Relaxed structures from a DFT study of these cases:
- an O vacancy with added N near the interface of amorphous HfO2 on amorphous InGa3Zn2O8
- an O vacancy near the interface of amorphous HfO2 on amorphous InGa3Zn2O8

They can include metastable forms and reference structures, such as a clean host or a free molecule. Learned potentials proposed many of the starting structures, and made any amorphous part.

A periodic cell (Ga30Hf40In10NO159Zn20, charge +4, net moment 1 μB), relaxed in r2SCAN:
260
Lattice="11 0 0 0 11 0 0 0 25.96" pbc="T T T"
O 6.363 8.241 0.029
Ga 0.858 4.793 0.246
O 0.593 1.24 0.352
Ga 1.849 9.236 0.583
O 4.534 5.656 0.687
O 4.347 10.914 0.678
O 0.67 7.841 0.757
O 3.511 8.382 0.941
Zn 4.795 1.837 0.992
O 10.254 5.739 0.961
In 9.735 2.364 1.114
O 7.648 9.898 1.379
O 1.851 5.429 1.729
O 7.222 5.791 1.667
Zn 7.271 0.802 1.76
Zn 7.108 7.883 1.849
In 9.762 9.773 1.891
O 1.018 10.259 1.914
Ga 1.406 1.212 2.103
O 3.162 1.95 2.143
Zn 5.782 4.501 2.118
Ga 4.549 9.699 2.13
O 6.228 2.547 2.157
Ga 0.529 6.706 2.307
O 9.099 7.726 2.312
O 0.603 2.961 2.37
O 9.336 0.794 2.497
Ga 8.911 5.499 2.538
In 3.486 6.696 2.506
O 8.889 3.628 2.57
Zn 2.675 3.757 2.712
O 5.271 7.991 2.887
O 5.786 10.988 3.03
O 1.718 7.796 3.191
O 4.292 4.825 3.367
O 3.349 10.105 3.46
O 10.595 5.714 3.575
Zn 4.079 0.951 3.678
Zn 7.58 2.753 3.662
Ga 1.513 9.61 3.725
Ga 0.223 3.995 3.895
O 1.196 0.678 4.023
O 10.341 9.568 4.022
O 8.146 5.998 4.254
In 10.119 0.743 4.508
In 9.116 7.853 4.49
Ga 6.786 10.569 4.494
O 1.953 4.211 4.576
Ga 5.533 7.781 4.736
O 7.164 8.805 4.697
O 8.056 0.908 4.944
O 3.527 6.807 4.864
O 10.301 2.888 5.038
O 6.635 3.477 5.116
O 3.722 1.901 5.248
Ga 3.543 4.952 5.178
Ga 7.252 5.107 5.554
O 1.704 9.316 5.602
O 5.928 6.344 5.773
O 5.934 0.163 6.014
In 1.968 1.093 5.975
Ga 2.832 7.987 6.065
Zn 5.124 2.762 6.175
O 4.644 8.597 6.359
O 10.873 0.233 6.521
O 9.802 7.804 6.456
Zn 0.064 9.236 6.643
Ga 7.531 1.027 6.778
Ga 10.543 3.286 6.809
O 4.147 4.408 6.869
Ga 4.819 10.275 7.135
O 1.149 2.511 7.303
O 10.555 5.037 7.298
O 7.974 5.123 7.277
O 3.134 10.973 7.423
Zn 5.723 7.141 7.475
O 6.383 2.234 7.599
O 9.165 2.225 7.567
Ga 9.159 6.541 7.629
O 2.121 7.369 7.654
O 8.391 10.679 7.816
Zn 1.034 5.816 8.033
Ga 10.03 0.547 8.169
O 7.471 7.54 8.301
O 5.87 10.266 8.639
In 7.787 3.531 8.653
O 0.489 9.78 8.652
Ga 4.345 4.559 8.772
Zn 2.013 2.379 8.935
Ga 7.525 9.318 8.861
Ga 2.297 10.251 8.902
O 4.64 6.529 8.978
Zn 5.635 1.337 9.184
O 10.254 6.879 9.198
O 3.924 2.778 9.257
O 2.417 5.356 9.415
Ga 2.904 7.3 9.384
O 3.561 9.059 9.521
O 6.139 4.495 9.687
O 2.228 0.667 10.047
O 10.071 0.932 9.997
Ga 10.803 8.646 9.983
O 7.304 1.967 10.081
O 9.013 9.269 10.154
In 6.399 6.495 10.316
O 8.941 4.16 10.446
O 1.057 2.959 10.564
O 1.428 7.783 10.585
O 6.449 8.684 10.579
Ga 9.653 5.868 10.659
Ga 4.883 9.736 10.712
O 5.054 0.543 10.838
Ga 8.459 0.803 10.893
Ga 1.808 4.558 10.992
Zn 0.671 0.499 11.105
In 3.639 1.93 11.279
O 8.254 6.801 11.338
Zn 7.304 3.385 11.528
O 0.18 5.3 11.565
O 3.495 4.054 11.669
Ga 8.005 8.723 11.698
O 0.271 9.681 11.847
In 10.345 3.071 11.857
O 5.299 6.428 12.092
O 7.848 10.604 12.156
O 8.593 1.982 12.385
O 4.328 9.191 12.394
Ga 1.262 8.129 12.456
Ga 3.95 5.444 12.716
O 0.215 1.369 12.825
O 3.009 1.024 13.018
O 2.318 6.482 12.956
O 10.666 7.398 13.177
Zn 5.646 7.983 13.195
O 5.978 2.132 13.264
O 1.394 3.788 13.367
O 6.976 4.119 13.393
O 7.532 8.384 13.476
Zn 10.674 10.515 13.482
O 9.718 4.219 13.58
Hf 0.281 5.514 13.702
Zn 3.45 10.232 13.68
Hf 7.693 0.734 13.884
N 6.064 3.266 13.93
Hf 1.7 2.011 14.132
O 1.946 8.74 14.205
Zn 8.984 7.607 14.317
O 4.116 5.411 14.566
O 9.203 10.741 14.736
Hf 2.998 7.135 14.954
O 4.863 8.069 15.019
O 0.792 0.153 15.075
O 6.212 10.903 15.134
O 8.568 2.196 15.205
Hf 8.553 4.239 15.232
O 9.659 6.058 15.225
O 3.448 2.518 15.426
O 1.371 5.853 15.43
O 3.353 10.551 15.608
Hf 5.001 4.04 15.766
O 0.691 2.526 15.931
Hf 10.149 1.123 16.102
O 6.811 5.124 16.088
Hf 6.032 9.116 16.247
Hf 4.685 0.857 16.291
Hf 1.398 9.631 16.346
O 7.714 8.114 16.387
O 2.624 7.901 16.746
O 10.827 8.046 16.684
O 5.885 2.48 16.787
Hf 10.966 5.997 16.881
O 9.686 4.326 16.959
Hf 2.225 3.032 17.226
O 10.594 10.488 17.319
O 3.952 4.243 17.412
O 5.444 10.536 17.705
Hf 6.75 6.311 17.78
O 5.348 7.764 17.768
Hf 9.203 8.768 17.754
O 3.66 1.672 17.934
O 9.63 1.802 17.923
O 1.306 4.662 17.947
O 2.32 10.123 18.015
O 8.089 10.391 18.213
Hf 3.403 8.198 18.629
O 1.269 2.016 18.66
O 8.342 7.051 18.684
Hf 5.278 3.03 18.809
Hf 10.369 3.529 18.854
O 6.095 4.901 18.91
O 10.653 5.981 18.916
Hf 9.883 0.283 19.313
O 1.533 7.769 19.277
Hf 2.721 0.567 19.458
Hf 6.538 0.092 19.569
O 3.599 6.361 19.581
O 10.025 9.034 19.566
O 6.953 2.203 19.663
O 8.794 4.378 19.803
Hf 1.561 5.775 19.929
O 4.734 1.051 20.073
O 3.513 9.574 20.132
O 0.763 10.931 20.253
O 9.931 2.066 20.411
O 4.229 3.546 20.42
O 0.623 4.004 20.46
Hf 9.358 6.27 20.46
O 8.325 0.086 20.634
Hf 0.755 8.932 20.765
O 6.218 9.721 21.016
O 2.431 1.701 21.202
Hf 7.752 3.304 21.312
Hf 4.497 5.37 21.284
O 0.196 6.839 21.328
O 8.168 7.603 21.39
Hf 0.56 2.227 21.578
O 6.513 4.899 21.709
O 2.479 5.629 21.753
O 5.253 7.184 21.982
Hf 4.398 9.085 21.96
Hf 8.173 9.568 21.993
Hf 4.262 2.061 22.083
O 10.287 9.48 22.125
O 8.92 5.219 22.218
O 2.274 8.475 22.152
O 6.285 2.193 22.44
O 4.268 0.003 22.567
O 4.177 4.022 22.917
Hf 7.169 6.561 22.887
O 8.736 2.691 22.984
O 0.465 3.417 23.164
Hf 1.608 6.786 23.174
O 0.47 0.878 23.251
O 7.208 8.591 23.547
O 8.699 10.687 23.666
Hf 9.638 4.322 23.936
O 0.307 8.182 24.05
Hf 10.72 10.151 23.97
O 3.19 1.714 24.073
O 4.299 8.913 24.066
Hf 7.151 2.094 24.405
O 5.823 5.899 24.415
O 3.123 6.352 24.391
O 0.302 5.738 24.513
O 8.602 6.332 24.512
Hf 3.925 10.853 24.617
O 6.083 0.24 24.667
Hf 1.269 2.17 24.686
Hf 4.145 4.422 24.877
O 1.919 10.219 24.99
O 8.022 3.823 25.094
Hf 7.478 9.893 25.244
O 5.431 2.925 25.367
Hf 4.667 7.407 25.385
O 2.324 3.799 25.512
Hf 10.168 7.279 25.464
O 10.67 3.439 25.552
O 9.608 9.315 25.644
Zn 7.226 5.432 25.771
O 8.198 1.192 25.928

A periodic cell (Ga30Hf40In10NO159Zn20, charge +3), relaxed in r2SCAN:
260
Lattice="11 0 0 0 11 0 0 0 25.96" pbc="T T T"
O 6.363 8.249 0.019
Ga 0.886 4.799 0.215
O 0.601 1.235 0.36
Ga 1.849 9.247 0.576
O 4.542 5.654 0.687
O 0.676 7.847 0.743
O 4.338 10.916 0.658
O 10.265 5.745 0.943
O 3.509 8.387 0.926
Zn 4.787 1.836 0.977
In 9.739 2.372 1.109
O 7.655 9.899 1.369
Zn 7.272 0.807 1.742
O 1.851 5.425 1.714
O 7.221 5.798 1.663
Zn 7.103 7.887 1.839
In 9.763 9.777 1.881
O 1.017 10.258 1.919
Ga 1.401 1.21 2.116
O 3.159 1.947 2.144
O 6.223 2.561 2.132
Zn 5.755 4.515 2.09
Ga 4.537 9.708 2.113
Ga 0.522 6.704 2.287
O 9.095 7.727 2.312
O 0.598 2.954 2.374
O 9.331 0.802 2.491
Ga 8.909 5.511 2.531
In 3.476 6.7 2.491
O 8.888 3.638 2.565
Zn 2.67 3.756 2.707
O 5.254 7.999 2.875
O 5.772 0.002 3.006
O 1.709 7.798 3.17
O 4.276 4.837 3.366
O 3.345 10.102 3.459
Zn 7.557 2.773 3.644
O 10.594 5.714 3.561
Zn 4.057 0.949 3.688
Ga 1.508 9.608 3.733
Ga 0.21 3.995 3.887
O 1.19 0.679 4.038
O 10.319 9.583 4.014
O 8.147 6.007 4.251
In 10.102 0.75 4.511
In 9.088 7.877 4.484
Ga 6.764 10.58 4.476
O 1.94 4.198 4.569
Ga 5.486 7.807 4.729
O 7.131 8.814 4.679
O 8.031 0.916 4.936
O 3.488 6.816 4.866
O 10.293 2.895 5.037
O 6.6 3.502 5.089
Ga 3.511 4.968 5.177
O 3.701 1.91 5.251
Ga 7.219 5.13 5.53
O 1.661 9.287 5.6
O 5.902 6.369 5.754
O 5.899 0.149 5.996
In 1.934 1.155 6.003
Ga 2.777 7.962 6.096
Zn 5.088 2.806 6.167
O 4.593 8.6 6.355
O 10.85 0.261 6.526
O 9.745 7.843 6.454
Zn 0.033 9.258 6.656
Ga 7.492 1.016 6.771
Ga 10.518 3.309 6.808
O 4.113 4.446 6.873
Ga 4.762 10.284 7.115
O 1.117 2.555 7.341
O 7.928 5.15 7.26
O 10.521 5.065 7.287
O 3.082 10.984 7.421
O 9.14 2.232 7.545
Zn 5.654 7.144 7.461
O 6.34 2.242 7.558
Ga 9.13 6.552 7.606
O 2.061 7.361 7.68
O 8.361 10.678 7.805
Ga 9.996 0.556 8.188
Zn 0.948 5.818 8.175
O 7.399 7.556 8.313
In 7.755 3.529 8.597
O 5.811 10.281 8.62
O 0.432 9.831 8.657
Ga 4.263 4.578 8.798
Ga 7.475 9.344 8.878
Ga 2.241 10.316 8.925
Zn 1.887 2.524 9.041
O 4.586 6.541 8.982
Zn 5.566 1.33 9.148
O 3.87 2.788 9.225
O 10.198 6.903 9.176
Ga 2.831 7.322 9.423
O 2.338 5.409 9.533
O 3.488 9.091 9.527
O 6.096 4.487 9.682
O 10.039 0.969 10.015
O 7.297 1.876 9.952
Ga 10.747 8.702 10.001
O 2.151 0.743 10.06
In 6.396 6.539 10.246
O 8.961 9.305 10.165
O 8.825 4.19 10.411
O 0.945 3.115 10.629
Ga 9.551 5.895 10.623
O 1.334 7.826 10.594
O 6.418 8.746 10.595
Ga 4.827 9.753 10.711
O 5.021 0.559 10.848
Ga 8.432 0.831 10.921
Zn 0.621 0.578 11.166
Ga 1.729 4.704 11.235
In 3.613 1.962 11.28
Zn 7.074 3.351 11.32
O 8.2 6.862 11.313
O 3.394 4.04 11.64
O 0.003 5.391 11.622
Ga 7.97 8.764 11.751
In 10.219 3.162 11.913
O 0.235 9.729 11.861
O 5.383 6.306 12.06
O 7.96 10.649 12.249
O 8.366 2.13 12.362
O 4.266 9.147 12.363
Ga 1.154 8.135 12.493
O 5.57 3.131 12.626
Ga 4.583 4.852 12.703
O 0.062 1.421 12.871
O 2.066 6.472 12.948
O 2.92 1.02 12.998
Zn 5.571 7.907 13.128
O 1.249 3.83 13.327
O 10.517 7.531 13.303
O 7.427 8.365 13.485
Zn 10.594 10.512 13.495
O 9.587 4.285 13.648
Zn 3.375 10.21 13.637
Hf 0.143 5.619 13.74
N 6.108 2.732 13.921
Hf 7.711 0.864 13.962
Hf 1.641 2.067 14.108
O 1.948 8.72 14.206
O 6.802 3.909 14.307
O 4.145 5.231 14.461
Zn 8.872 7.71 14.501
Hf 2.982 6.974 14.797
O 9.186 10.774 14.796
O 4.844 7.934 14.96
O 6.19 10.925 15.037
O 0.823 0.137 15.052
O 8.678 2.2 15.29
O 9.642 6.092 15.342
O 3.435 2.481 15.421
Hf 8.591 4.248 15.404
O 1.366 5.782 15.421
O 3.432 10.456 15.576
Hf 5.181 3.92 15.671
O 0.74 2.524 15.943
Hf 10.218 1.095 16.14
Hf 6 9.081 16.119
Hf 4.691 0.835 16.248
O 7.782 8.269 16.293
Hf 1.449 9.565 16.269
O 6.873 5.152 16.417
O 2.643 7.821 16.65
O 10.861 8.046 16.702
O 5.952 2.4 16.813
Hf 0.036 6.008 16.921
O 9.83 4.298 17.034
Hf 2.307 3.067 17.201
O 10.627 10.46 17.34
O 4.109 4.205 17.379
O 5.504 10.515 17.631
O 5.359 7.81 17.724
Hf 9.222 8.773 17.742
O 3.681 1.653 17.907
O 9.689 1.794 17.963
O 1.437 4.709 17.976
Hf 6.636 6.283 18.012
O 2.367 10.091 17.951
O 8.148 10.415 18.244
Hf 3.4 8.204 18.534
O 1.327 2.051 18.652
O 8.334 7.047 18.667
Hf 5.252 2.998 18.807
Hf 10.446 3.514 18.888
O 10.697 5.949 18.945
O 1.542 7.761 19.243
Hf 9.891 0.268 19.327
O 5.961 4.952 19.258
Hf 2.73 0.545 19.416
Hf 6.564 0.081 19.526
O 3.637 6.389 19.518
O 6.968 2.21 19.643
O 10.018 8.992 19.586
O 8.824 4.372 19.812
Hf 1.629 5.774 19.918
O 4.758 1.041 20.022
O 3.526 9.558 20.092
O 0.788 10.896 20.195
O 9.972 2.057 20.445
O 4.149 3.477 20.407
O 0.694 3.996 20.488
Hf 9.398 6.268 20.463
O 8.325 0.11 20.654
Hf 0.78 8.915 20.737
O 6.242 9.692 20.961
O 2.449 1.607 21.208
Hf 4.612 5.333 21.162
Hf 7.784 3.264 21.296
O 0.246 6.827 21.334
O 8.183 7.587 21.386
Hf 0.609 2.224 21.588
O 2.588 5.66 21.717
O 6.573 4.847 21.799
O 5.299 7.154 21.936
Hf 4.421 9.058 21.909
Hf 8.189 9.559 21.971
Hf 4.278 2.041 22.062
O 2.299 8.474 22.132
O 10.308 9.484 22.105
O 8.991 5.235 22.224
O 6.308 2.148 22.422
O 4.308 10.971 22.541
O 4.225 4 22.88
Hf 7.194 6.549 22.89
O 8.753 2.683 22.986
Hf 1.647 6.776 23.132
O 0.501 3.408 23.177
O 0.482 0.874 23.256
O 7.22 8.592 23.533
O 8.713 10.676 23.651
Hf 9.662 4.31 23.929
O 3.208 1.69 24.049
O 0.337 8.176 24.026
O 4.311 8.885 24.035
Hf 10.734 10.142 23.951
Hf 7.158 2.092 24.393
O 5.835 5.901 24.419
O 3.136 6.334 24.389
O 0.328 5.734 24.493
O 8.613 6.33 24.518
Hf 3.945 10.826 24.584
O 6.093 0.232 24.663
Hf 1.294 2.15 24.696
Hf 4.166 4.42 24.823
O 1.928 10.222 24.979
O 8.042 3.817 25.092
Hf 7.493 9.887 25.227
O 5.443 2.922 25.35
Hf 10.194 7.275 25.435
Hf 4.67 7.399 25.378
O 2.352 3.787 25.495
O 10.696 3.437 25.553
O 9.621 9.308 25.63
Zn 7.242 5.423 25.769
O 8.208 1.189 25.916

A periodic cell (Ga30Hf40In10NO159Zn20, charge +3), relaxed in r2SCAN:
260
Lattice="11 0 0 0 11 0 0 0 25.96" pbc="T T T"
O 6.361 8.248 0.016
Ga 0.877 4.8 0.213
O 0.589 1.239 0.362
Ga 1.843 9.252 0.573
O 4.537 5.659 0.695
O 0.667 7.855 0.744
O 4.33 10.923 0.662
O 10.257 5.751 0.944
O 3.503 8.392 0.929
Zn 4.78 1.844 0.974
In 9.729 2.374 1.103
O 7.647 9.906 1.364
Zn 7.263 0.813 1.735
O 1.843 5.435 1.711
O 7.219 5.807 1.653
Zn 7.103 7.895 1.835
In 9.756 9.789 1.876
O 1.012 10.265 1.919
Ga 1.395 1.219 2.11
O 3.152 1.958 2.144
O 6.211 2.57 2.138
Zn 5.746 4.527 2.076
Ga 4.53 9.714 2.114
Ga 0.516 6.714 2.285
O 9.097 7.743 2.311
O 0.592 2.964 2.37
O 9.322 0.81 2.496
Ga 8.906 5.52 2.521
In 3.471 6.712 2.486
O 8.884 3.647 2.557
Zn 2.663 3.769 2.7
O 5.253 8.01 2.876
O 5.77 0.008 3.011
O 1.701 7.804 3.178
O 4.271 4.853 3.367
O 3.337 10.112 3.46
Zn 7.552 2.788 3.634
O 10.586 5.725 3.56
Zn 4.06 0.96 3.677
Ga 1.498 9.616 3.729
Ga 0.202 4.006 3.879
O 1.178 0.691 4.035
O 10.319 9.596 4.02
O 8.137 6.027 4.234
In 10.096 0.761 4.516
In 9.094 7.886 4.481
Ga 6.763 10.588 4.479
O 1.932 4.218 4.561
Ga 5.49 7.818 4.727
O 7.135 8.824 4.686
O 8.03 0.922 4.944
O 3.492 6.842 4.873
O 10.272 2.912 5.028
O 6.615 3.514 5.095
O 3.708 1.912 5.246
Ga 3.503 4.99 5.166
Ga 7.225 5.15 5.522
O 1.66 9.321 5.605
O 5.903 6.382 5.756
O 5.904 0.157 6.007
In 1.94 1.144 5.983
Ga 2.791 8.003 6.092
Zn 5.093 2.82 6.15
O 4.605 8.627 6.365
O 9.764 7.854 6.451
O 10.84 0.28 6.558
Zn 0.027 9.285 6.664
Ga 7.484 1.028 6.77
Ga 10.516 3.33 6.794
O 4.113 4.459 6.854
Ga 4.776 10.306 7.142
O 7.956 5.178 7.239
O 1.137 2.592 7.275
O 10.535 5.082 7.289
O 3.086 10.996 7.422
Zn 5.68 7.173 7.457
O 6.346 2.261 7.558
O 9.148 2.259 7.561
Ga 9.145 6.581 7.617
O 2.076 7.416 7.689
O 8.349 10.705 7.824
Zn 0.978 5.862 8.115
Ga 9.97 0.583 8.221
O 7.422 7.587 8.303
In 7.756 3.567 8.574
O 0.427 9.824 8.681
O 5.815 10.329 8.657
Ga 4.279 4.605 8.761
Ga 7.486 9.366 8.892
Ga 2.238 10.297 8.905
Zn 1.897 2.49 8.957
O 4.591 6.593 8.973
Zn 5.543 1.426 9.168
O 3.859 2.808 9.21
O 10.246 6.917 9.185
Ga 2.867 7.35 9.42
O 2.38 5.399 9.469
O 3.507 9.126 9.549
O 6.102 4.57 9.585
O 2.09 0.728 10.022
O 7.23 2.037 10.028
Ga 10.775 8.694 10.04
O 9.947 0.991 10.061
In 6.39 6.578 10.248
O 8.985 9.294 10.17
O 8.911 4.195 10.384
O 0.979 3.042 10.59
Ga 9.614 5.905 10.636
O 1.398 7.815 10.624
O 6.442 8.77 10.583
Ga 4.867 9.812 10.703
O 5 0.631 10.857
Ga 8.321 0.925 10.982
Zn 0.565 0.528 11.147
Ga 1.759 4.629 11.092
In 3.481 1.932 11.234
Zn 7.183 3.582 11.338
O 8.216 6.84 11.28
O 3.435 4.015 11.646
O 0.105 5.366 11.593
Ga 7.999 8.796 11.73
In 10.23 3.126 11.897
O 0.216 9.687 11.873
O 5.313 6.455 12.064
O 7.851 10.687 12.246
O 8.274 2.19 12.436
O 4.355 9.224 12.381
Ga 1.252 8.121 12.504
O 0.02 1.401 12.842
N 6.11 4.342 12.8
Ga 4.142 5.24 12.755
O 2.854 0.965 12.947
O 2.343 6.396 12.944
Zn 5.652 8.03 13.191
O 1.284 3.755 13.33
O 10.663 7.438 13.271
O 7.552 8.311 13.449
Zn 10.472 10.523 13.463
O 9.623 4.295 13.6
Hf 0.25 5.534 13.727
Zn 3.407 10.213 13.663
O 6.667 4.42 13.911
Hf 7.544 0.926 14.022
Hf 1.631 1.989 14.131
O 2.019 8.681 14.192
O 5.815 2.054 14.493
Zn 8.968 7.657 14.473
O 4.159 5.263 14.609
O 9.1 10.821 14.79
Hf 3.058 7.005 14.918
O 0.747 0.094 15.011
O 4.901 7.951 15.013
O 6.256 10.634 15.087
O 8.614 2.254 15.296
O 9.741 6.067 15.309
O 3.377 2.491 15.377
Hf 8.662 4.264 15.395
O 1.422 5.767 15.421
Hf 5.192 3.757 15.585
O 3.352 10.555 15.58
O 0.702 2.476 15.946
Hf 4.823 0.831 16.092
Hf 10.161 1.07 16.121
O 6.914 4.957 16.322
O 7.836 8.096 16.311
Hf 6.08 8.996 16.259
Hf 1.46 9.601 16.282
O 2.656 7.843 16.701
O 10.892 8.032 16.696
Hf 0.097 6.002 16.923
O 5.952 2.341 16.983
O 9.857 4.303 17.01
Hf 2.323 3.034 17.172
O 4.138 4.144 17.301
O 10.624 10.45 17.328
O 5.493 10.459 17.64
Hf 9.241 8.715 17.75
O 3.654 1.602 17.841
O 5.385 7.67 17.795
O 9.653 1.777 17.95
Hf 6.686 6.154 17.947
O 1.463 4.689 17.977
O 2.342 10.064 17.981
O 8.133 10.339 18.203
O 1.307 2.044 18.649
Hf 3.426 8.179 18.584
O 8.326 6.982 18.678
Hf 5.223 2.95 18.807
Hf 10.46 3.484 18.879
O 10.707 5.933 18.938
O 5.97 4.902 19.225
Hf 9.895 0.245 19.304
O 1.561 7.736 19.26
Hf 2.723 0.551 19.377
Hf 6.547 0.063 19.497
O 3.628 6.348 19.536
O 10.03 8.944 19.58
O 6.954 2.179 19.679
O 8.832 4.347 19.802
Hf 1.627 5.746 19.932
O 4.74 1.04 20
O 3.536 9.544 20.105
O 0.773 10.879 20.185
O 9.974 2.027 20.426
O 4.103 3.479 20.421
O 0.681 3.975 20.491
Hf 9.398 6.251 20.457
O 8.329 0.066 20.607
Hf 0.785 8.903 20.738
O 6.232 9.697 20.958
O 2.436 1.58 21.204
Hf 4.598 5.318 21.167
Hf 7.767 3.256 21.285
O 0.244 6.814 21.338
O 8.186 7.58 21.385
Hf 0.6 2.196 21.583
O 2.578 5.647 21.736
O 6.563 4.846 21.784
O 5.288 7.151 21.941
Hf 4.424 9.059 21.92
Hf 8.179 9.551 21.958
Hf 4.257 2.043 22.058
O 2.297 8.47 22.139
O 10.302 9.477 22.098
O 8.98 5.228 22.218
O 6.288 2.151 22.432
O 4.307 10.974 22.547
O 4.221 3.998 22.891
Hf 7.182 6.548 22.879
O 8.744 2.674 22.974
Hf 1.641 6.774 23.137
O 0.49 3.395 23.171
O 0.472 0.867 23.258
O 7.197 8.593 23.521
O 8.7 10.671 23.64
Hf 9.656 4.303 23.913
Hf 10.72 10.136 23.942
O 3.195 1.693 24.047
O 0.33 8.176 24.027
O 4.301 8.89 24.045
Hf 7.146 2.095 24.386
O 5.827 5.901 24.42
O 3.128 6.335 24.4
O 0.32 5.732 24.493
O 8.605 6.339 24.509
Hf 3.937 10.833 24.585
O 6.086 0.235 24.67
Hf 1.283 2.152 24.693
Hf 4.157 4.422 24.827
O 1.922 10.228 24.981
O 8.033 3.821 25.076
Hf 7.483 9.885 25.218
O 5.435 2.926 25.357
Hf 10.185 7.275 25.431
Hf 4.667 7.401 25.377
O 2.343 3.786 25.499
O 10.685 3.441 25.55
O 9.61 9.308 25.625
Zn 7.243 5.429 25.759
O 8.203 1.197 25.915
